Relaxed surfaces of Ca3MgNaRu2Si2 (P4/nmm)

Miller indices refer to the conventional cell with roughly a = 4.2 Å, c = 25.4 Å. A slab's termination, or an adsorbate's site, needn't be the most stable one. Unless it was free, the lattice is the bulk crystal's, which may come from another functional.

A (001) slab (6 Ca, 2 Mg, 2 Na, 4 Ru and 4 Si atoms), relaxed in r2SCAN+rVV10:
18
Lattice="4.2052 0 0 0 4.2052 0 0 0 38.0026" pbc="T T F"
Ca 3.154 3.154 7.465
Si 1.051 1.051 8.513
Ru 3.154 1.051 9.607
Ru 1.051 3.154 9.607
Si 3.154 3.154 10.721
Ca 1.051 1.051 11.837
Mg 3.154 3.154 13.764
Ca 1.051 1.051 15.668
Na 3.154 3.154 18.048
Na 1.051 1.051 19.955
Ca 3.154 3.154 22.334
Mg 1.051 1.051 24.239
Ca 3.154 3.154 26.165
Si 1.051 1.051 27.282
Ru 3.154 1.051 28.396
Ru 1.051 3.154 28.396
Si 3.154 3.154 29.49
Ca 1.051 1.051 30.537

A (103) slab (18 Ca, 6 Mg, 6 Na, 12 Ru and 12 Si atoms), relaxed in r2SCAN+rVV10:
54
Lattice="4.2052 0 0 0 28.2843 0 0 0 29.3613" pbc="T T F"
Ca 1.051 17.455 7.683
Ru 3.154 19.366 8.623
Mg 3.154 14.705 8.808
Si 1.051 20.339 9.06
Ca 1.051 12.052 9.626
Si 3.154 17.401 9.948
Na 3.154 8.825 10.203
Ca 1.051 23.47 10.352
Ru 1.051 18.416 10.458
Na 1.051 5.94 11.279
Ca 3.154 20.348 11.337
Ca 1.051 15.49 11.353
Ru 3.154 25.252 11.57
Si 1.051 26.18 12.078
Mg 3.154 12.843 12.264
Ru 3.154 17.474 12.319
Ca 3.154 2.951 12.672
Si 3.154 23.214 12.733
Si 1.051 18.449 12.837
Ca 1.051 10.122 13.116
Ru 1.051 24.159 13.302
Mg 1.051 0.354 13.557
Si 3.154 15.523 13.68
Na 3.154 6.954 13.929
Ru 1.051 16.514 14.222
Ca 1.051 21.322 14.194
Ca 3.154 26.116 14.411
Ca 1.051 13.572 14.951
Ru 3.154 23.173 15.139
Ca 3.154 18.366 15.168
Na 1.051 4.449 15.432
Si 1.051 24.165 15.681
Mg 3.154 11.049 15.804
Ru 3.154 15.529 16.059
Ca 3.154 1.282 16.245
Si 3.154 21.239 16.524
Si 1.051 16.474 16.628
Ca 1.051 8.452 16.69
Ru 1.051 22.214 17.042
Mg 1.051 26.845 17.097
Si 3.154 13.508 17.283
Ru 1.051 14.436 17.792
Ca 1.051 19.34 18.025
Ca 3.154 24.198 18.008
Na 3.154 5.464 18.082
Ru 3.154 21.272 18.904
Ca 3.154 16.218 19.01
Na 1.051 2.579 19.158
Si 1.051 22.287 19.414
Ca 3.154 27.636 19.735
Si 3.154 19.349 20.301
Mg 1.051 24.983 20.553
Ru 1.051 20.322 20.738
Ca 3.154 22.233 21.678

A (001) slab (6 Ca, 2 Mg, 2 Na, 4 Ru and 4 Si atoms), relaxed in r2SCAN+rVV10:
18
Lattice="4.2052 0 0 0 4.2052 0 0 0 38.4315" pbc="T T F"
Na 1.051 1.051 7.31
Ca 3.154 3.154 9.833
Mg 1.051 1.051 11.76
Ca 3.154 3.154 13.668
Si 1.051 1.051 14.784
Ru 3.154 1.051 15.902
Ru 1.051 3.154 15.902
Si 3.154 3.154 17.024
Ca 1.051 1.051 18.041
Ca 3.154 3.154 20.39
Si 1.051 1.051 21.407
Ru 3.154 1.051 22.53
Ru 1.051 3.154 22.53
Si 3.154 3.154 23.648
Ca 1.051 1.051 24.764
Mg 3.154 3.154 26.672
Ca 1.051 1.051 28.599
Na 3.154 3.154 31.121

A (105) slab (24 Ca, 8 Mg, 8 Na, 16 Ru and 16 Si atoms), relaxed in r2SCAN+rVV10 with the first 30 atoms held:
72
Lattice="4.2052 0 0 0 32.908 0 0 0 28.7385" pbc="T T F"
Si 3.154 19.141 11.723
Mg 3.154 6.361 12.041
Ca 1.051 3.56 12.448
Ru 1.051 19.995 12.432
Na 3.154 0.394 12.551
Ca 1.051 17.013 12.688
Ca 3.154 13.875 12.815
Na 1.051 30.494 12.952
Ru 3.154 10.892 13.071
Ca 3.154 27.328 13.056
Mg 1.051 24.526 13.462
Si 1.051 11.746 13.78
Ca 3.154 21.712 13.858
Si 3.154 8.695 13.98
Ru 3.154 18.652 14.05
Ru 1.051 9.549 14.689
Si 1.051 19.505 14.759
Ca 1.051 6.489 14.88
Si 3.154 16.455 14.958
Mg 3.154 3.674 15.276
Ca 1.051 0.873 15.682
Ru 1.051 17.308 15.667
Na 3.154 30.615 15.786
Ca 1.051 14.326 15.923
Ca 3.154 11.188 16.05
Na 1.051 27.807 16.187
Ru 3.154 8.205 16.306
Ca 3.154 24.641 16.291
Mg 1.051 21.839 16.697
Si 1.051 9.059 17.015
Si 3.154 14.076 7.586
Ru 1.051 14.871 8.261
Ca 1.051 11.837 8.437
Si 3.154 21.982 8.592
Mg 3.154 8.911 9.068
Na 3.154 2.969 9.346
Ca 1.051 6.16 9.325
Ru 1.051 22.698 9.288
Ca 1.051 19.812 9.386
Ca 3.154 16.495 9.562
Na 1.051 0.04 9.709
Ru 3.154 13.548 9.85
Ca 3.154 29.722 9.954
Mg 1.051 27.115 10.491
Si 1.051 14.436 10.594
Ca 3.154 24.373 10.649
Si 3.154 11.333 10.745
Ru 3.154 21.364 10.851
Ru 1.051 12.206 11.436
Si 1.051 22.215 11.595
Ca 1.051 9.151 11.694
Ca 3.154 19.05 17.044
Si 3.154 5.986 17.144
Ru 3.154 15.994 17.302
Ru 1.051 6.836 17.887
Si 1.051 16.867 17.994
Ca 1.051 3.828 18.09
Si 3.154 13.764 18.145
Mg 3.154 1.085 18.248
Ca 1.051 31.387 18.784
Ru 1.051 14.653 18.889
Na 3.154 28.16 19.03
Ca 1.051 11.706 19.177
Ca 3.154 8.389 19.353
Ca 3.154 22.041 19.413
Na 1.051 25.232 19.393
Ru 3.154 5.503 19.451
Mg 1.051 19.29 19.671
Si 1.051 6.219 20.146
Ca 3.154 16.364 20.302
Ru 3.154 13.33 20.478
Si 1.051 14.124 21.152

A (102) slab (18 Ca, 6 Mg, 6 Na, 12 Ru and 12 Si atoms), relaxed in r2SCAN+rVV10 with the first 26 atoms held:
54
Lattice="4.2052 0 0 0 26.6755 0 0 0 29.6887" pbc="T T F"
Ca 1.051 23.473 12.219
Si 3.154 17.522 12.457
Ca 3.154 5.214 12.8
Ru 1.051 18.575 12.807
Ca 1.051 12.181 12.898
Ru 3.154 25.496 12.891
Si 1.051 26.549 13.241
Ca 3.154 20.597 13.479
Na 3.154 9.269 14.147
Ca 1.051 15.794 14.099
Mg 1.051 2.752 14.197
Si 3.154 23.779 14.536
Ru 3.154 17.912 14.803
Ru 1.051 24.833 14.886
Si 1.051 18.965 15.152
Na 1.051 6.8 15.542
Mg 3.154 13.317 15.491
Ca 3.154 0.275 15.59
Ca 1.051 22.147 16.21
Si 3.154 16.196 16.448
Ca 3.154 3.888 16.79
Ru 1.051 17.249 16.798
Ca 1.051 10.855 16.889
Ru 3.154 24.17 16.882
Si 1.051 25.223 17.231
Ca 3.154 19.271 17.47
Mg 3.154 16.13 7.731
Si 3.154 18.834 8.52
Ru 1.051 19.828 8.869
Ca 1.051 13.594 8.989
Ca 3.154 21.924 9.316
Na 3.154 10.669 10.12
Ca 1.051 17.146 10.17
Si 3.154 25.053 10.564
Ru 3.154 19.274 10.837
Ru 1.051 26.045 10.924
Si 1.051 20.341 11.161
Ca 3.154 1.455 11.536
Na 1.051 8.148 11.543
Mg 3.154 14.669 11.542
Mg 1.051 1.4 18.147
Na 3.154 7.921 18.146
Ca 1.051 14.614 18.153
Si 3.154 22.403 18.528
Ru 3.154 16.699 18.765
Ru 1.051 23.47 18.852
Si 1.051 17.691 19.125
Ca 3.154 25.598 19.519
Na 1.051 5.4 19.568
Ca 1.051 20.82 20.372
Ca 3.154 2.475 20.7
Ru 3.154 22.916 20.819
Si 1.051 23.911 21.169
Mg 1.051 26.615 21.958

A (101) slab (18 Ca, 6 Mg, 6 Na, 12 Ru and 12 Si atoms), relaxed in r2SCAN+rVV10:
54
Lattice="4.2052 0 0 0 25.6619 0 0 0 27.8295" pbc="T T F"
Mg 3.154 17.192 7.865
Si 3.154 19.987 8.116
Ru 1.051 21.029 8.264
Ca 3.154 23.167 8.283
Na 1.051 10.76 8.542
Si 3.154 0.76 9.04
Ru 1.051 1.797 9.236
Ca 3.154 3.958 9.523
Ca 1.051 14.849 9.476
Ca 1.051 18.656 10.064
Ru 3.154 20.87 10.31
Si 1.051 21.965 10.411
Ca 3.154 7.937 10.458
Ca 1.051 25.115 10.902
Na 3.154 12.135 11.087
Ru 3.154 1.552 11.277
Si 1.051 2.672 11.433
Mg 3.154 16.477 11.797
Mg 1.051 5.608 11.966
Si 3.154 19.478 12.245
Ru 1.051 20.594 12.381
Ca 3.154 22.659 12.684
Na 1.051 9.966 12.793
Si 3.154 0.158 13.197
Ru 1.051 1.255 13.345
Ca 1.051 14.283 13.486
Ca 3.154 3.443 13.687
Ca 1.051 18.085 14.143
Ca 3.154 7.245 14.344
Ru 3.154 20.272 14.484
Si 1.051 21.37 14.632
Na 3.154 11.561 15.037
Ca 1.051 24.531 15.145
Ru 3.154 0.933 15.448
Si 1.051 2.049 15.584
Mg 3.154 15.919 15.863
Mg 1.051 5.05 16.033
Si 3.154 18.856 16.396
Ru 1.051 19.975 16.553
Na 1.051 9.393 16.743
Ca 3.154 22.074 16.927
Ca 1.051 13.591 17.372
Si 3.154 25.224 17.419
Ru 1.051 0.658 17.519
Ca 3.154 2.871 17.765
Ca 1.051 17.57 18.307
Ca 3.154 6.678 18.353
Ru 3.154 19.73 18.593
Si 1.051 20.768 18.789
Na 3.154 10.767 19.288
Ca 1.051 24.022 19.546
Ru 3.154 0.499 19.565
Si 1.051 1.541 19.713
Mg 1.051 4.336 19.964

A (210) slab (36 Ca, 12 Mg, 12 Na, 24 Ru and 24 Si atoms), relaxed in r2SCAN+rVV10:
108
Lattice="9.4031 0 0 0 25.315 0 0 0 25.3634" pbc="T T F"
Ca 1.303 1.413 7.388
Na 1.096 11.174 7.471
Ca 1.34 20.214 7.529
Si 1.284 23.428 7.599
Ru 6.206 3.412 7.698
Si 1.268 4.623 7.715
Ru 6.224 22.1 7.68
Ca 1.372 16.044 7.862
Mg 1.228 7.419 7.997
Ca 4.281 24.132 8.055
Si 4.308 2.222 8.398
Ca 4.263 5.414 8.408
Na 4.165 13.531 8.428
Ru 8.893 3.435 8.512
Si 4.292 21.015 8.457
Ru 8.9 22.281 8.476
Mg 4.104 18.084 8.626
Ca 4.115 9.318 8.84
Ca 7.098 1.174 9.115
Na 7.156 11.471 9.209
Ru 2.391 3.303 9.319
Ca 7.094 19.974 9.298
Ru 2.386 22.195 9.305
Si 7.007 23.327 9.435
Si 7.032 4.495 9.533
Mg 7.215 7.408 9.521
Ca 7.043 16.016 9.481
Si 0.458 2.168 10.236
Na 0.475 13.461 10.33
Mg 0.5 18.081 10.328
Si 0.461 21.07 10.263
Ru 5.146 22.16 10.329
Ru 5.167 3.248 10.351
Ca 0.44 24.289 10.363
Ca 0.46 5.471 10.555
Ca 0.499 9.348 10.722
Ca 3.313 1.101 11.169
Ca 3.275 16.014 11.24
Ru 7.992 3.211 11.288
Si 3.303 4.334 11.299
Ca 3.278 19.952 11.279
Ru 7.982 22.147 11.265
Si 3.283 23.241 11.272
Mg 3.3 7.303 11.393
Na 3.326 11.765 11.352
Na 6.184 13.481 11.999
Mg 6.109 18.019 12.039
Si 6.114 2.107 12.196
Ru 1.423 3.172 12.185
Si 6.102 21.035 12.178
Ru 1.406 22.126 12.181
Ca 6.11 24.236 12.217
Ca 6.127 5.426 12.304
Ca 6.115 9.291 12.317
Ca 8.93 16.024 13.046
Ca 8.935 1.079 13.146
Ca 8.918 19.889 13.06
Ru 4.236 3.189 13.183
Si 8.943 4.28 13.185
Ru 4.219 22.143 13.178
Si 8.931 23.208 13.167
Mg 8.936 7.296 13.324
Na 8.861 11.834 13.365
Na 2.316 13.55 14.012
Mg 2.342 18.012 13.97
Si 2.359 2.074 14.091
Ru 7.063 3.168 14.099
Ca 2.363 5.363 14.085
Ca 2.367 9.301 14.123
Si 2.339 20.981 14.064
Ru 7.053 22.104 14.076
Ca 2.329 24.214 14.194
Ca 5.143 15.967 14.641
Ca 5.182 19.844 14.808
Ca 5.202 1.026 15.001
Ru 0.496 3.155 15.034
Mg 5.142 7.234 15.036
Na 5.167 11.854 15.034
Ru 0.475 22.067 15.012
Si 5.181 4.245 15.101
Si 5.184 23.147 15.128
Mg 7.83 17.907 15.843
Si 8.013 20.82 15.831
Si 8.038 1.988 15.928
Ca 8.002 9.299 15.882
Ru 3.251 22.012 16.045
Ru 3.256 3.12 16.059
Ca 7.951 5.341 16.066
Na 7.889 13.844 16.154
Ca 7.947 24.141 16.248
Ca 1.527 15.997 16.523
Mg 1.538 7.231 16.737
Ru 6.145 3.034 16.888
Si 1.349 4.3 16.906
Na 1.476 11.784 16.935
Ru 6.151 21.88 16.852
Ca 1.379 19.901 16.956
Si 1.334 23.093 16.966
Ca 1.36 1.183 17.309
Mg 4.413 17.896 17.366
Ca 4.27 9.271 17.501
Si 4.374 20.692 17.648
Ru 8.821 3.215 17.684
Ru 8.839 21.903 17.665
Si 4.357 1.887 17.764
Ca 4.302 5.101 17.834
Na 4.546 14.141 17.893
Ca 4.339 23.902 17.975

A (110) slab (24 Ca, 8 Mg, 8 Na, 16 Ru and 16 Si atoms), relaxed in r2SCAN+rVV10:
72
Lattice="5.947 0 0 0 25.315 0 0 0 26.914" pbc="T T F"
Ru 1.505 22.026 7.684
Ru 4.442 22.026 7.684
Ca 0 24.17 8.706
Ca 2.974 1.28 8.775
Ca 2.974 19.936 8.929
Si 0 2.066 9.042
Ca 0 5.396 9.023
Na 2.974 11.611 8.984
Na 0 13.711 8.976
Si 0 20.927 9.049
Si 2.974 23.24 8.99
Si 2.974 4.557 9.191
Mg 2.974 7.386 9.307
Ca 0 9.332 9.316
Ca 2.974 15.97 9.286
Mg 0 17.959 9.316
Ru 1.484 3.246 10.41
Ru 4.463 3.246 10.41
Ru 1.483 22.118 10.506
Ru 4.464 22.118 10.506
Si 2.974 2.098 11.913
Mg 0 7.304 11.93
Na 2.974 13.525 11.942
Mg 2.974 18.008 11.884
Ca 2.974 24.22 11.931
Ca 0 1.075 11.978
Si 0 4.352 11.954
Na 0 11.794 11.956
Ca 0 19.928 12.022
Si 2.974 21.024 11.981
Si 0 23.206 11.988
Ca 2.974 5.487 12.139
Ca 2.974 9.329 12.103
Ca 0 16.003 12.073
Ru 1.488 3.197 13.409
Ru 4.459 3.197 13.409
Ru 1.488 22.118 13.505
Ru 4.459 22.118 13.505
Ca 0 9.312 14.841
Ca 2.974 15.986 14.811
Ca 2.974 19.828 14.775
Si 0 2.109 14.926
Si 2.974 4.291 14.933
Ca 0 5.387 14.893
Ca 0 24.24 14.937
Ca 2.974 1.095 14.983
Mg 2.974 7.307 15.03
Na 2.974 11.79 14.972
Na 0 13.521 14.958
Mg 0 18.011 14.984
Si 0 20.963 14.96
Si 2.974 23.217 15.001
Ru 1.483 3.197 16.408
Ru 4.464 3.197 16.408
Ru 1.484 22.069 16.505
Ru 4.463 22.069 16.505
Mg 0 7.356 17.598
Ca 2.974 9.345 17.628
Ca 0 15.983 17.599
Mg 2.974 17.929 17.607
Si 2.974 20.758 17.723
Si 2.974 2.075 17.924
Si 0 4.388 17.865
Na 0 11.604 17.938
Na 2.974 13.704 17.93
Ca 0 19.919 17.891
Si 0 23.249 17.872
Ca 2.974 5.379 17.985
Ca 2.974 24.035 18.139
Ca 0 1.145 18.208
Ru 1.505 3.289 19.23
Ru 4.442 3.289 19.23

A (212) slab (36 Ca, 12 Mg, 12 Na, 24 Ru and 24 Si atoms), relaxed in r2SCAN+rVV10 with the first 44 atoms held:
108
Lattice="9.4031 0 0 1.8806 25.5929 0 0 0 27.4381" pbc="T T F"
Ca 8.933 0.436 11.565
Si 2.351 6.086 11.676
Ru 7.052 4.989 11.839
Ca 7.993 17.809 11.836
Ca 5.172 11.101 11.882
Ru 6.112 23.921 11.878
Si 10.814 22.823 12.041
Ca 2.351 2.881 12.153
Ca 5.172 7.334 12.441
Na 7.993 13.582 12.464
Mg 10.814 19.822 12.487
Si 4.231 25.157 12.645
Ru 0.47 5.127 12.769
Ru 8.933 24.059 12.808
Si 5.172 4.029 12.933
Mg 7.993 9.364 13.091
Na 1.41 15.603 13.114
Ca 4.231 21.852 13.136
Ca 5.172 0.712 13.425
Si 7.993 6.363 13.536
Ru 3.291 5.265 13.7
Ca 1.41 11.377 13.742
Ca 4.231 18.085 13.696
Ru 2.351 24.197 13.739
Si 7.052 23.1 13.902
Ca 7.993 3.157 14.013
Ca 1.41 7.611 14.302
Na 4.231 13.859 14.324
Mg 7.052 20.098 14.348
Si 9.873 25.433 14.506
Ru 6.112 5.403 14.63
Ru 5.172 24.335 14.669
Si 1.41 4.305 14.793
Mg 4.231 9.64 14.951
Na 7.052 15.88 14.974
Ca 9.873 22.128 14.997
Ca 1.41 0.988 15.286
Si 4.231 6.639 15.397
Ru 8.933 5.541 15.56
Ca 7.052 11.653 15.602
Ca 9.873 18.362 15.556
Ru 7.993 24.474 15.599
Si 3.291 23.376 15.762
Ca 4.231 3.434 15.873
Mg 9.627 8.419 7.865
Si 9.721 5.655 8.089
Ru 5.253 4.482 8.292
Ca 0.361 2.47 8.356
Ca 3.078 10.503 8.453
Ca 3.313 6.606 8.642
Na 6.142 12.583 8.571
Si 2.235 24.744 9.009
Ru 7.943 4.648 9.097
Si 3.354 3.451 9.212
Na 8.93 14.925 9.323
Ru 7.18 23.485 9.273
Mg 6.265 8.796 9.4
Ca 2.264 21.573 9.431
Ca 5.222 25.587 9.42
Ru 1.441 4.688 9.92
Si 6.082 5.905 9.876
Ca 6.145 2.552 10.122
Ru 9.854 23.744 10.06
Ca 9.005 10.877 10.207
Ca 2.323 17.552 10.216
Si 5.249 22.526 10.198
Na 2.452 13.44 10.594
Ca 8.92 7.052 10.727
Mg 5.046 19.65 10.728
Si 7.967 24.961 10.824
Ru 4.216 4.835 10.924
Ru 3.335 23.791 10.884
Si 8.918 3.734 11.036
Na 5.308 15.359 11.037
Ca 8.034 21.618 11.228
Mg 2.342 9.011 11.342
Mg 3.3 20.451 16.096
Ca 7.011 7.844 16.211
Si 4.246 0.136 16.402
Na 9.737 14.103 16.401
Ru 10.829 24.627 16.514
Si 7.077 4.501 16.614
Ru 2.307 5.671 16.554
Mg 9.999 9.812 16.71
Ca 6.125 22.41 16.711
Na 3.19 16.022 16.844
Si 9.796 6.937 17.24
Ca 3.318 11.91 17.222
Ca 6.04 18.585 17.232
Ca 7.02 1.318 17.316
Ru 5.191 5.718 17.378
Ru 4.201 24.774 17.518
Si 8.963 23.558 17.562
Ca 0.42 3.875 18.018
Ca 3.377 7.889 18.007
Mg 8.78 20.666 18.038
Na 6.115 14.537 18.115
Si 0.407 0.418 18.226
Ru 7.865 5.978 18.165
Ru 7.102 24.814 18.341
Si 3.407 4.719 18.429
Ca 2.329 22.857 18.796
Na 8.903 16.879 18.867
Ca 2.564 18.96 18.985
Ca 3.4 1.4 19.082
Ru 9.792 24.981 19.146
Si 5.324 23.808 19.349
Mg 5.418 21.043 19.573

A (211) slab (36 Ca, 12 Mg, 12 Na, 24 Ru and 24 Si atoms), relaxed in r2SCAN+rVV10:
108
Lattice="9.4031 0 0 -3.7612 25.3847 0 0 0 26.1541" pbc="T T F"
Ca 5.126 5.426 7.698
Si 5.042 2.268 7.921
Ca 1.308 24.371 7.852
Ru 0.587 3.644 7.951
Na 7.671 11.407 7.988
Ca -1.485 16.391 8.085
Si 1.283 21.173 8.305
Ru -3.178 22.386 8.255
Ca 8.052 1.616 8.396
Ru 3.26 3.47 8.744
Si 8.047 4.745 8.68
Na 1.3 13.889 8.747
Mg 1.351 18.379 8.68
Mg 7.828 7.697 8.815
Si 4.315 23.604 8.886
Ca 4.294 20.398 9.003
Ru -0.51 22.379 9.057
Ca 1.452 5.813 9.51
Ca 1.321 9.678 9.474
Ru 6.15 3.577 9.574
Ca -2.3 24.689 9.571
Na 4.325 11.905 9.695
Ca 4.219 16.391 9.656
Si 1.361 2.481 9.754
Ru 2.396 22.56 9.848
Si -2.378 21.38 10.148
Mg 4.386 7.84 10.284
Mg -2.363 18.535 10.421
Si 4.234 4.757 10.469
Ru -0.496 3.688 10.601
Ca 4.202 1.55 10.724
Na 7.052 13.926 10.667
Si 0.459 23.739 10.716
Ru 5.165 22.669 10.887
Ca 0.452 20.438 11.156
Ca 7.069 9.839 11.362
Ca 0.445 16.531 11.404
Ru 2.343 3.738 11.529
Ca 7.029 5.926 11.476
Si 7.052 2.638 11.592
Ca 3.31 24.844 11.605
Na 0.485 12.318 11.792
Ru -1.411 22.749 11.82
Si 3.303 21.62 11.871
Mg 3.32 18.639 12.021
Mg 0.45 7.898 12.183
Ru 5.172 3.791 12.444
Si 0.461 4.892 12.405
Na 3.336 14.081 12.357
Ca 0.468 1.687 12.572
Ru 1.422 22.817 12.706
Si -3.291 23.887 12.681
Ca 3.294 9.948 12.926
Ca 6.096 20.573 12.993
Ca 3.307 6.066 13.161
Ca 6.109 16.691 13.228
Ru 7.981 3.821 13.448
Si 3.291 2.752 13.473
Ca -0.468 24.952 13.582
Si -0.461 21.747 13.749
Ru 4.231 22.848 13.711
Na 6.067 12.558 13.797
Mg -0.45 18.741 13.971
Mg 6.083 7.999 14.133
Ru 1.411 3.89 14.334
Si 6.1 5.019 14.283
Na -0.485 14.321 14.362
Ca 6.093 1.795 14.55
Ru -2.343 22.9 14.626
Si 2.351 24 14.562
Ca -0.445 10.108 14.75
Ca 2.374 20.713 14.678
Ca 2.335 16.799 14.792
Ca -0.452 6.2 14.998
Ru 4.238 3.969 15.267
Si 8.944 2.899 15.438
Ca 5.201 25.089 15.43
Na 2.351 12.713 15.487
Ru 0.496 22.951 15.553
Mg 2.363 8.104 15.733
Si 5.169 21.881 15.685
Mg 5.018 18.798 15.87
Si 2.378 5.259 16.006
Ru 7.007 4.078 16.307
Si -1.361 24.158 16.4
Ca 5.184 10.247 16.499
Na 5.078 14.733 16.459
Ca 2.3 1.95 16.583
Ca -1.452 20.825 16.644
Ru 3.253 23.062 16.58
Ca -1.321 16.96 16.68
Ru 0.51 4.259 17.097
Ca 5.109 6.241 17.151
Si 5.088 3.035 17.268
Mg 1.575 18.942 17.339
Na -1.3 12.75 17.407
Ru -3.26 23.169 17.41
Mg 8.052 8.259 17.474
Si 1.356 21.894 17.474
Si 8.12 5.465 17.849
Ca 1.351 25.023 17.758
Ru 3.178 4.253 17.899
Ca 1.485 10.247 18.07
Na 1.732 15.232 18.166
Ru -0.587 22.995 18.204
Si 4.361 24.371 18.233
Ca 8.095 2.268 18.302
Ca 4.277 21.212 18.456

A (212) slab (36 Ca, 12 Mg, 12 Na, 24 Ru and 24 Si atoms), relaxed in r2SCAN+rVV10:
108
Lattice="9.4031 0 0 1.8806 25.5929 0 0 0 26.2272" pbc="T T F"
Ca 4.169 2.072 7.748
Ru 8.127 23.151 7.738
Ca 9.767 17.116 7.942
Si 3.21 21.962 7.913
Na 9.563 12.277 8.155
Ca 6.994 6.249 8.273
Si 6.229 24.391 8.295
Mg 3.162 19.192 8.411
Ca 6.174 21.228 8.641
Ru 10.763 23.148 8.565
Si 6.919 3.118 8.673
Ru 2.537 4.424 8.67
Na 3.195 14.743 8.737
Ca 9.012 25.528 8.866
Ca 0.535 2.464 9.239
Mg 9.699 8.55 9.231
Si 0.531 5.586 9.299
Ru 4.282 23.482 9.291
Ru 5.102 4.358 9.417
Ca 6.082 17.288 9.521
Ca 3.205 10.586 9.734
Si 8.923 22.233 9.7
Na 6.207 12.834 9.803
Si 2.342 24.684 10.038
Ca 3.313 6.773 10.097
Mg 8.943 19.435 10.138
Ru 8.008 4.497 10.259
Ru 7.076 23.6 10.34
Si 3.245 3.337 10.557
Mg 6.285 8.816 10.663
Na 8.91 14.9 10.7
Ca 2.345 21.417 10.763
Ca 3.276 0.231 10.917
Si 6.11 5.747 11.087
Ru 1.382 4.638 11.279
Ca 2.319 17.514 11.253
Ru 9.886 23.753 11.254
Si 5.179 22.654 11.359
Ca 6.083 2.551 11.562
Ca 8.956 10.882 11.603
Mg 5.191 19.678 11.763
Na 2.367 13.38 11.87
Ca 8.914 6.966 12.002
Si 8.005 24.966 12.018
Ru 3.299 23.908 12.126
Ru 4.222 4.778 12.187
Si 8.922 3.692 12.337
Na 5.217 15.165 12.346
Mg 2.322 9.009 12.571
Ca 7.971 21.669 12.555
Ca 8.959 0.523 12.697
Si 2.337 5.991 12.977
Ru 7.046 4.904 13.106
Ca 7.988 17.817 13.07
Ru 6.118 24.006 13.121
Ca 5.176 11.093 13.157
Si 10.827 22.919 13.25
Ca 2.325 2.794 13.53
Ca 5.194 7.241 13.672
Mg 10.842 19.901 13.656
Na 7.947 13.744 13.881
Si 4.242 25.217 13.89
Ru 8.942 24.131 14.041
Ru 0.462 5.002 14.102
Si 5.159 3.943 14.209
Ca 4.25 21.944 14.225
Na 1.395 15.529 14.357
Mg 7.973 9.231 14.464
Ca 4.208 18.028 14.625
Ca 5.201 0.765 14.666
Si 7.986 6.255 14.868
Ru 2.38 24.272 14.948
Ru 3.279 5.156 14.973
Ca 1.442 11.396 14.975
Si 7.054 23.162 15.141
Ca 8.008 3.086 15.31
Ca 1.417 7.492 15.464
Na 4.254 14.009 15.527
Mg 6.88 20.094 15.564
Si 9.919 25.572 15.67
Ru 6.088 5.31 15.888
Ru 5.156 24.412 15.968
Mg 4.221 9.474 16.09
Ca 9.851 22.137 16.13
Si 1.42 4.226 16.189
Na 6.958 16.075 16.425
Si 4.241 6.677 16.528
Ca 9.959 18.323 16.493
Ca 7.083 11.622 16.707
Ru 8.063 24.551 16.81
Ru 8.882 5.428 16.936
Si 3.23 23.323 16.928
Ca 1.345 0.852 16.988
Mg 3.465 20.359 16.997
Ca 4.152 3.382 17.361
Na 9.969 14.166 17.49
Si 4.365 0.199 17.555
Ca 6.99 7.682 17.586
Ru 10.628 24.485 17.558
Ru 2.401 5.762 17.662
Mg 10.003 9.717 17.817
Si 6.935 4.518 17.932
Ca 6.171 22.661 17.954
Na 3.601 16.633 18.073
Si 0.551 6.948 18.314
Ca 3.398 11.794 18.285
Ca 7.115 1.245 18.479
Ru 5.037 5.759 18.489

A (112) slab (24 Ca, 8 Mg, 8 Na, 16 Ru and 16 Si atoms), relaxed in r2SCAN+rVV10:
72
Lattice="5.947 0 0 0 26.0041 0 0 0 27.4779" pbc="T T F"
Si 0 3.968 7.751
Ca 2.974 4.869 7.821
Mg 0 6.755 8.535
Ru 1.507 2.554 8.801
Ru 4.44 2.554 8.801
Ca 0 23.757 8.902
Ca 2.974 8.632 8.99
Si 2.974 22.867 9.006
Na 0 10.896 9.105
Ca 2.974 0.088 9.414
Na 2.974 12.965 9.585
Si 0 1.061 9.821
Ru 1.451 21.539 10.157
Ru 4.496 21.539 10.157
Ca 0 15.144 10.395
Si 2.974 3.267 10.487
Ca 0 4.25 10.774
Mg 2.974 17.092 10.828
Ca 0 19.05 10.985
Mg 2.974 6.113 11.153
Si 2.974 20.087 11.235
Ru 1.481 1.746 11.578
Ru 4.466 1.746 11.578
Ca 0 8.041 11.699
Si 0 22.325 11.83
Ca 2.974 23.235 12.004
Na 2.974 10.433 12.102
Na 0 12.144 12.418
Ca 0 25.386 12.532
Si 2.974 0.373 12.79
Ru 1.498 20.824 12.974
Ru 4.449 20.824 12.974
Ca 2.974 14.532 13.068
Si 0 2.481 13.293
Mg 0 16.514 13.42
Ca 2.974 3.555 13.543
Ca 2.974 18.369 13.935
Mg 0 5.41 14.058
Si 0 19.443 14.185
Ca 2.974 7.392 14.41
Ru 1.498 1.1 14.504
Ru 4.449 1.1 14.504
Si 2.974 21.551 14.688
Ca 0 22.542 14.945
Na 0 9.78 15.06
Na 2.974 11.491 15.376
Ca 2.974 24.693 15.474
Si 0 25.603 15.648
Ca 0 13.883 15.778
Ru 1.481 20.178 15.9
Ru 4.466 20.178 15.9
Si 2.974 1.837 16.243
Mg 2.974 15.811 16.325
Ca 0 2.874 16.493
Mg 2.974 4.832 16.649
Ca 0 17.674 16.704
Si 2.974 18.657 16.991
Ca 0 6.78 17.083
Ru 1.451 0.385 17.321
Ru 4.496 0.385 17.321
Si 0 20.863 17.657
Na 2.974 8.959 17.893
Ca 2.974 21.836 18.064
Na 0 11.028 18.373
Ca 2.974 13.292 18.488
Si 2.974 25.061 18.472
Ca 0 24.171 18.576
Ru 1.507 19.37 18.677
Ru 4.44 19.37 18.677
Mg 0 15.169 18.943
Ca 2.974 17.055 19.657
Si 0 17.956 19.727
